Relaxed structures from a DFT study of SiI3 adsorbed on Co/Si-terminated CoSi2(110)

They can include metastable forms and reference structures, such as a clean host or a free molecule. Learned potentials proposed many of the starting structures, and made any amorphous part.

A slab (Co30I3Si61), relaxed in rev-vdW-DF2 with the first 54 atoms held:
94
Lattice="11.3475 0 0 -3.7825 10.6985 0 0 0 25" pbc="T T F"
Co 0 0 6
Si 6.935 0.446 6
Si 9.456 1.337 6
Co 5.043 1.783 6
Si 0.63 2.229 6
Si 3.152 3.12 6
Co -1.261 3.566 6
Si 5.674 4.012 6
Si 8.195 4.904 6
Co 3.783 5.349 6
Si -0.63 5.795 6
Si 1.891 6.687 6
Co -2.522 7.132 6
Si 4.413 7.578 6
Si 6.935 8.47 6
Co 2.522 8.915 6
Si -1.891 9.361 6
Si 0.63 10.253 6
Si 1.261 0.446 7.891
Co 8.195 0.892 7.891
Si 3.783 1.337 7.891
Si 6.304 2.229 7.891
Co 1.891 2.675 7.891
Si 8.826 3.12 7.891
Si 0 4.012 7.891
Co 6.935 4.458 7.891
Si 2.522 4.904 7.891
Si 5.043 5.795 7.891
Co 0.63 6.241 7.891
Si 7.565 6.687 7.891
Si -1.261 7.578 7.891
Co 5.674 8.024 7.891
Si 1.261 8.47 7.891
Si 3.782 9.361 7.891
Co -0.63 9.807 7.891
Si 6.304 10.253 7.891
Co 0 0 9.783
Si 6.935 0.446 9.783
Si 9.456 1.337 9.783
Co 5.043 1.783 9.783
Si 0.63 2.229 9.783
Si 3.152 3.12 9.783
Co -1.261 3.566 9.783
Si 5.674 4.012 9.783
Si 8.195 4.904 9.783
Co 3.783 5.349 9.783
Si -0.63 5.795 9.783
Si 1.891 6.687 9.783
Co -2.522 7.132 9.783
Si 4.413 7.578 9.783
Si 6.935 8.47 9.783
Co 2.522 8.915 9.783
Si -1.891 9.361 9.783
Si 0.63 10.253 9.783
Si 1.272 0.425 11.65
Co 8.194 0.889 11.607
Co 6.937 4.459 11.621
Co 0.628 6.245 11.621
Co 5.675 8.021 11.599
Si 3.806 1.349 11.7
Si 6.323 2.235 11.682
Co 1.894 2.693 11.734
Si 8.849 3.13 11.728
Si -0.037 4.042 11.7
Si 2.535 4.944 11.707
Si 5.043 5.8 11.701
Si 7.567 6.688 11.683
Si -1.269 7.56 11.672
Si 1.296 8.451 11.706
Si 3.787 9.36 11.706
Co -0.614 9.808 11.749
Si 6.302 10.243 11.687
Si 0.502 2.158 13.362
Co 5.115 1.814 13.545
Si 3.296 3.195 13.475
Si -0.629 5.84 13.533
Co 8.813 7.112 13.539
Si -2.027 9.308 13.463
Si 0.798 10.286 13.475
Co 11.322 0.011 13.59
Si 7.022 0.443 13.61
Si 9.365 1.309 13.553
Si 5.73 4.08 13.592
Si 8.143 4.881 13.558
Co 3.785 5.425 13.585
Si 1.818 6.669 13.569
Si 4.556 7.626 13.586
Si 6.885 8.433 13.581
Co 2.582 8.867 13.584
Co -1.246 3.57 13.658
Si 0.316 0.431 15.709
I -0.163 3.215 16.048
I 2.708 0.35 16.586
I 6.504 10.176 17.555

A slab (Co30I3Si61), relaxed in rev-vdW-DF2 with the first 54 atoms held:
94
Lattice="11.3475 0 0 -3.7825 10.6985 0 0 0 25" pbc="T T F"
Co 0 0 6
Si 6.935 0.446 6
Si 9.456 1.337 6
Co 5.043 1.783 6
Si 0.63 2.229 6
Si 3.152 3.12 6
Co -1.261 3.566 6
Si 5.674 4.012 6
Si 8.195 4.904 6
Co 3.783 5.349 6
Si -0.63 5.795 6
Si 1.891 6.687 6
Co -2.522 7.132 6
Si 4.413 7.578 6
Si 6.935 8.47 6
Co 2.522 8.915 6
Si -1.891 9.361 6
Si 0.63 10.253 6
Si 1.261 0.446 7.891
Co 8.195 0.892 7.891
Si 3.783 1.337 7.891
Si 6.304 2.229 7.891
Co 1.891 2.675 7.891
Si 8.826 3.12 7.891
Si 0 4.012 7.891
Co 6.935 4.458 7.891
Si 2.522 4.904 7.891
Si 5.043 5.795 7.891
Co 0.63 6.241 7.891
Si 7.565 6.687 7.891
Si -1.261 7.578 7.891
Co 5.674 8.024 7.891
Si 1.261 8.47 7.891
Si 3.782 9.361 7.891
Co -0.63 9.807 7.891
Si 6.304 10.253 7.891
Co 0 0 9.783
Si 6.935 0.446 9.783
Si 9.456 1.337 9.783
Co 5.043 1.783 9.783
Si 0.63 2.229 9.783
Si 3.152 3.12 9.783
Co -1.261 3.566 9.783
Si 5.674 4.012 9.783
Si 8.195 4.904 9.783
Co 3.783 5.349 9.783
Si -0.63 5.795 9.783
Si 1.891 6.687 9.783
Co -2.522 7.132 9.783
Si 4.413 7.578 9.783
Si 6.935 8.47 9.783
Co 2.522 8.915 9.783
Si -1.891 9.361 9.783
Si 0.63 10.253 9.783
Co 1.909 2.665 11.612
Co 0.616 6.236 11.616
Co -0.63 9.797 11.618
Si 1.266 0.44 11.683
Co 8.194 0.904 11.708
Si 3.804 1.326 11.728
Si 6.276 2.222 11.697
Si 8.85 3.114 11.676
Si 0.004 3.994 11.699
Co 6.924 4.453 11.746
Si 2.513 4.894 11.682
Si 5.023 5.83 11.667
Si 7.587 6.705 11.713
Si -1.299 7.592 11.712
Co 5.69 8.035 11.653
Si 1.262 8.468 11.683
Si 3.78 9.335 11.675
Si 6.33 10.258 11.691
Si 6.874 0.35 13.443
Si 8.326 4.892 13.427
Si 9.554 1.35 13.506
Si 5.531 4.014 13.485
Co 3.746 5.363 13.535
Si -0.518 5.899 13.517
Si 1.86 6.681 13.522
Si 4.4 7.571 13.532
Si 6.952 8.487 13.528
Co 5.062 1.722 13.612
Si 0.722 2.221 13.572
Si 3.088 3.101 13.584
Co -1.21 3.543 13.634
Co 2.508 8.888 13.565
Si -1.834 9.392 13.569
Si 0.552 10.195 13.582
Co -3.746 10.697 13.554
Co 8.829 7.109 13.669
Si -0.745 4.58 15.519
I 6.229 2.799 15.763
I -2.318 6.617 16.274
I 0.905 4.305 17.342

A slab (Co30I3Si61), relaxed in rev-vdW-DF2 with the first 54 atoms held:
94
Lattice="11.3475 0 0 -3.7825 10.6985 0 0 0 25" pbc="T T F"
Co 0 0 6
Si 6.935 0.446 6
Si 9.456 1.337 6
Co 5.043 1.783 6
Si 0.63 2.229 6
Si 3.152 3.12 6
Co -1.261 3.566 6
Si 5.674 4.012 6
Si 8.195 4.904 6
Co 3.783 5.349 6
Si -0.63 5.795 6
Si 1.891 6.687 6
Co -2.522 7.132 6
Si 4.413 7.578 6
Si 6.935 8.47 6
Co 2.522 8.915 6
Si -1.891 9.361 6
Si 0.63 10.253 6
Si 1.261 0.446 7.891
Co 8.195 0.892 7.891
Si 3.783 1.337 7.891
Si 6.304 2.229 7.891
Co 1.891 2.675 7.891
Si 8.826 3.12 7.891
Si 0 4.012 7.891
Co 6.935 4.458 7.891
Si 2.522 4.904 7.891
Si 5.043 5.795 7.891
Co 0.63 6.241 7.891
Si 7.565 6.687 7.891
Si -1.261 7.578 7.891
Co 5.674 8.024 7.891
Si 1.261 8.47 7.891
Si 3.782 9.361 7.891
Co -0.63 9.807 7.891
Si 6.304 10.253 7.891
Co 0 0 9.783
Si 6.935 0.446 9.783
Si 9.456 1.337 9.783
Co 5.043 1.783 9.783
Si 0.63 2.229 9.783
Si 3.152 3.12 9.783
Co -1.261 3.566 9.783
Si 5.674 4.012 9.783
Si 8.195 4.904 9.783
Co 3.783 5.349 9.783
Si -0.63 5.795 9.783
Si 1.891 6.687 9.783
Co -2.522 7.132 9.783
Si 4.413 7.578 9.783
Si 6.935 8.47 9.783
Co 2.522 8.915 9.783
Si -1.891 9.361 9.783
Si 0.63 10.253 9.783
Co 1.895 2.673 11.613
Co 0.636 6.244 11.61
Co -0.628 9.795 11.594
Si 1.287 0.449 11.683
Co 8.202 0.904 11.733
Si 3.799 1.34 11.725
Si 6.256 2.251 11.701
Si 8.837 3.151 11.689
Si 0.01 4.015 11.691
Co 6.923 4.452 11.66
Si 2.527 4.905 11.687
Si 5.028 5.784 11.685
Si 7.585 6.673 11.698
Si -1.264 7.573 11.706
Co 5.673 8.025 11.7
Si 1.275 8.459 11.697
Si 3.779 9.343 11.68
Si 6.327 10.256 11.7
Si 6.802 0.422 13.36
Co 0.085 0.005 13.53
Si 9.598 1.389 13.481
Si 5.638 4.006 13.532
Si 8.209 4.896 13.533
Si 4.322 7.548 13.505
Si 7.048 8.477 13.472
Si 0.529 10.163 13.535
Si 0.71 2.273 13.611
Si 3.079 3.118 13.558
Co -1.235 3.601 13.559
Co 3.769 5.342 13.552
Si -0.527 5.829 13.573
Si 1.839 6.669 13.577
Co -2.483 7.109 13.579
Co 2.502 8.945 13.644
Si -1.796 9.356 13.613
Co 5.015 1.745 13.677
Si 2.76 9.628 15.723
I 8.885 0.217 16.134
I 5.08 1.167 16.247
I 2.566 8.275 17.805

A slab (Co30I3Si61), relaxed in rev-vdW-DF2 with the first 54 atoms held:
94
Lattice="11.3475 0 0 -3.7825 10.6985 0 0 0 25" pbc="T T F"
Co 0 0 6
Si 6.935 0.446 6
Si 9.456 1.337 6
Co 5.043 1.783 6
Si 0.63 2.229 6
Si 3.152 3.12 6
Co -1.261 3.566 6
Si 5.674 4.012 6
Si 8.195 4.904 6
Co 3.783 5.349 6
Si -0.63 5.795 6
Si 1.891 6.687 6
Co -2.522 7.132 6
Si 4.413 7.578 6
Si 6.935 8.47 6
Co 2.522 8.915 6
Si -1.891 9.361 6
Si 0.63 10.253 6
Si 1.261 0.446 7.891
Co 8.195 0.892 7.891
Si 3.783 1.337 7.891
Si 6.304 2.229 7.891
Co 1.891 2.675 7.891
Si 8.826 3.12 7.891
Si 0 4.012 7.891
Co 6.935 4.458 7.891
Si 2.522 4.904 7.891
Si 5.043 5.795 7.891
Co 0.63 6.241 7.891
Si 7.565 6.687 7.891
Si -1.261 7.578 7.891
Co 5.674 8.024 7.891
Si 1.261 8.47 7.891
Si 3.782 9.361 7.891
Co -0.63 9.807 7.891
Si 6.304 10.253 7.891
Co 0 0 9.783
Si 6.935 0.446 9.783
Si 9.456 1.337 9.783
Co 5.043 1.783 9.783
Si 0.63 2.229 9.783
Si 3.152 3.12 9.783
Co -1.261 3.566 9.783
Si 5.674 4.012 9.783
Si 8.195 4.904 9.783
Co 3.783 5.349 9.783
Si -0.63 5.795 9.783
Si 1.891 6.687 9.783
Co -2.522 7.132 9.783
Si 4.413 7.578 9.783
Si 6.935 8.47 9.783
Co 2.522 8.915 9.783
Si -1.891 9.361 9.783
Si 0.63 10.253 9.783
Co 1.889 2.676 11.615
Co 0.627 6.24 11.591
Co -0.628 9.788 11.61
Si 1.261 0.444 11.685
Co 8.194 0.893 11.704
Si 3.758 1.321 11.675
Si 6.281 2.219 11.699
Si 8.842 3.105 11.678
Si -0.004 4.002 11.695
Co 6.923 4.459 11.73
Si 2.516 4.9 11.698
Si 5.017 5.813 11.688
Si 7.584 6.727 11.698
Si -1.283 7.568 11.73
Co 5.685 8.029 11.666
Si 1.265 8.458 11.704
Si 3.772 9.34 11.698
Si 6.326 10.255 11.686
Si 8.312 4.96 13.356
Si 6.836 0.379 13.468
Si 9.554 1.366 13.504
Co 4.971 1.731 13.527
Si 5.529 3.963 13.477
Si -0.501 5.794 13.537
Si 4.394 7.564 13.527
Si 6.977 8.487 13.526
Co 0.026 0.006 13.552
Si 0.685 2.256 13.576
Si 3.06 3.094 13.61
Co -1.263 3.601 13.642
Co 3.743 5.356 13.56
Si 1.8 6.648 13.587
Co 2.501 8.872 13.58
Si -1.833 9.396 13.56
Si 0.551 10.184 13.603
Co -2.489 7.111 13.676
Si 9.442 3.953 15.719
I 6.816 3.444 16.124
I -2.203 6.606 16.249
I -0.899 3.034 17.806
